Relaxed structures: F-43m ZnS(100) on Cmc21 Ge2ON2(110)

2 cells of ZnS(100) on 1 of Ge2ON2(110), with [001] along [001]; the film is strained by +1.8% and −4.9% in the plane and +2.1% along its normal. The learned potential PET-MAD placed the film on the substrate, for up to three pairs of terminations. DFT then relaxed up to 6 Å on each side of the interface, with the rest of the substrate held and the rest of the film rigid, and the same atoms of each slab alone.

The interface (16 Ge, 16 N, 8 O, 14 S and 14 Zn atoms), relaxed in r2SCAN+rVV10:
68
Lattice="5.1091 0 0 0 5.4668 0 0 0 50.4" pbc="T T F"
N 0.735 2.428 6.924
Ge 2.362 2.766 7.35
O 3.079 4.341 7.36
N 3.353 1.556 8.198
Ge 0.048 1.735 8.429
Ge 2.573 5.447 8.675
N 0.78 0.107 8.931
O 0.376 2.779 9.845
Ge 0.019 4.463 10.182
N 3.333 4.806 10.201
N 0.777 4.809 11.811
Ge 2.571 5.132 11.837
O 3.016 1.32 12.243
N 3.332 4.025 13.082
Ge 0.016 4.192 13.358
Ge 2.571 2.423 13.541
N 0.777 2.591 13.818
O 0.462 5.295 14.657
Ge 0.016 1.484 15.062
N 3.332 1.806 15.088
N 0.777 1.789 16.7
Ge 2.571 2.111 16.726
O 3.016 3.766 17.132
N 3.332 1.004 17.97
Ge 0.016 1.171 18.247
Ge 2.571 4.87 18.43
N 0.777 5.037 18.707
O 0.462 2.275 19.546
Ge 0.016 3.93 19.951
N 3.335 4.261 19.983
N 0.783 4.256 21.576
Ge 2.567 4.654 21.601
O 2.813 0.916 21.822
N 3.328 3.575 22.914
Ge 0.03 3.715 23.139
Ge 2.569 1.904 23.281
N 0.788 2.159 23.672
O 0.641 4.883 24.363
N 3.29 1.008 24.651
Ge 5.042 1.037 24.822
Zn 2.344 5.067 25.607
S 3.49 3.541 26.714
S 0.775 0.905 26.891
Zn 2.067 2.484 28.12
Zn 4.461 4.992 28.177
S 3.237 0.981 29.495
S 0.72 3.708 29.535
Zn 4.539 2.322 30.879
Zn 1.991 5.083 30.893
S 0.711 0.97 32.253
S 3.265 3.704 32.253
Zn 1.988 2.337 33.624
Zn 4.542 5.071 33.624
S 3.265 0.97 34.994
S 0.711 3.704 34.994
Zn 4.542 2.337 36.364
Zn 1.988 5.071 36.364
S 0.711 0.97 37.734
S 3.265 3.704 37.734
Zn 1.986 2.338 39.103
Zn 4.541 5.072 39.083
S 3.282 0.968 40.468
S 0.689 3.707 40.469
Zn 1.982 5.074 41.825
Zn 4.537 2.339 41.868
S 0.884 1.126 43.264
S 3.087 3.558 43.262
Zn 4.541 5.075 43.487

The strained slab of F-43m ZnS(100) alone (14 S and 14 Zn atoms), relaxed in r2SCAN+rVV10:
28
Lattice="5.1091 0 0 0 5.4668 0 0 0 30.24" pbc="T T F"
Zn 1.981 5.077 6.628
S 3.437 3.56 6.847
S 0.529 1.129 6.85
Zn 1.988 2.34 8.242
Zn 4.54 5.074 8.284
S 3.244 0.97 9.645
S 0.728 3.712 9.644
Zn 4.541 2.341 11
Zn 1.987 5.074 11.023
S 0.708 0.973 12.379
S 3.263 3.707 12.379
Zn 1.986 2.34 13.749
Zn 4.54 5.074 13.749
S 3.263 0.973 15.119
S 0.708 3.707 15.119
Zn 4.54 2.34 16.489
Zn 1.986 5.074 16.489
S 0.708 0.973 17.86
S 3.263 3.707 17.86
Zn 1.984 2.341 19.229
Zn 4.538 5.075 19.208
S 3.28 0.971 20.593
S 0.687 3.71 20.594
Zn 4.535 2.343 21.994
Zn 1.98 5.077 21.951
S 0.882 1.129 23.39
S 3.085 3.561 23.387
Zn 4.539 5.079 23.612

The interface (16 Ge, 16 N, 8 O, 14 S and 14 Zn atoms), relaxed in r2SCAN+rVV10:
68
Lattice="5.1091 0 0 0 5.4668 0 0 0 51.84" pbc="T T F"
N 0.735 2.428 6.521
Ge 2.362 2.766 6.947
O 3.079 4.341 6.957
N 3.353 1.556 7.795
Ge 0.048 1.735 8.026
Ge 2.573 5.447 8.272
N 0.78 0.107 8.528
O 0.376 2.779 9.442
Ge 0.019 4.463 9.779
N 3.333 4.806 9.798
N 0.777 4.809 11.408
Ge 2.571 5.132 11.434
O 3.016 1.32 11.84
N 3.332 4.025 12.678
Ge 0.016 4.192 12.955
Ge 2.571 2.423 13.138
N 0.777 2.591 13.415
O 0.462 5.295 14.254
Ge 0.016 1.484 14.659
N 3.332 1.806 14.685
N 0.777 1.789 16.297
Ge 2.571 2.111 16.323
O 3.016 3.766 16.729
N 3.332 1.004 17.567
Ge 0.016 1.171 17.844
Ge 2.571 4.87 18.027
N 0.777 5.037 18.304
O 0.462 2.275 19.143
Ge 0.016 3.93 19.548
N 3.335 4.268 19.581
N 0.781 4.241 21.176
Ge 2.573 4.565 21.222
O 3.008 0.742 21.664
N 3.332 3.446 22.459
Ge 0.014 3.617 22.706
Ge 2.578 1.849 22.976
N 0.782 2.03 23.181
O 0.475 4.726 23.993
Ge 5.081 0.91 24.351
N 3.34 1.287 24.524
Zn 2.785 1.151 26.334
S 0.579 0.878 26.474
Zn 5.005 2.523 27.923
S 3.258 1.328 28.667
S 1.019 4.185 28.735
Zn 4.64 5.359 30.015
Zn 2.041 2.714 30.151
S 0.766 1.294 31.448
S 3.376 4.06 31.462
Zn 4.633 2.683 32.823
Zn 2.079 5.417 32.823
S 3.356 1.317 34.193
S 0.801 4.05 34.193
Zn 2.079 2.683 35.563
Zn 4.633 5.417 35.563
S 0.801 1.317 36.934
S 3.356 4.05 36.934
Zn 4.633 2.683 38.304
Zn 2.079 5.417 38.304
S 3.355 1.318 39.683
S 0.8 4.051 39.659
Zn 2.063 2.704 41.041
Zn 4.639 5.393 41.04
S 0.798 1.314 42.394
S 3.355 4.047 42.445
Zn 2.383 0.254 43.714
Zn 4.324 2.369 43.718
S 3.345 1.317 45.336

The strained slab of F-43m ZnS(100) alone (14 S and 14 Zn atoms), relaxed in r2SCAN+rVV10:
28
Lattice="5.1091 0 0 0 5.4668 0 0 0 33.6" pbc="T T F"
S 0.797 1.323 7.007
Zn 1.769 0.28 8.64
Zn 4.946 2.376 8.641
S 0.804 4.06 9.914
S 3.357 1.327 9.973
Zn 2.089 2.717 11.324
Zn 4.626 5.402 11.323
S 0.805 1.325 12.682
S 3.36 4.058 12.701
Zn 4.638 2.692 14.059
Zn 2.083 5.425 14.059
S 3.36 1.325 15.429
S 0.806 4.058 15.429
Zn 2.083 2.692 16.799
Zn 4.638 5.425 16.799
S 0.806 1.325 18.169
S 3.36 4.058 18.169
Zn 4.638 2.692 19.54
Zn 2.083 5.425 19.54
S 3.359 1.326 20.919
S 0.805 4.059 20.895
Zn 2.068 2.713 22.277
Zn 4.644 5.402 22.276
S 0.802 1.323 23.63
S 3.36 4.056 23.681
Zn 2.388 0.262 24.95
Zn 4.328 2.377 24.954
S 3.349 1.326 26.572
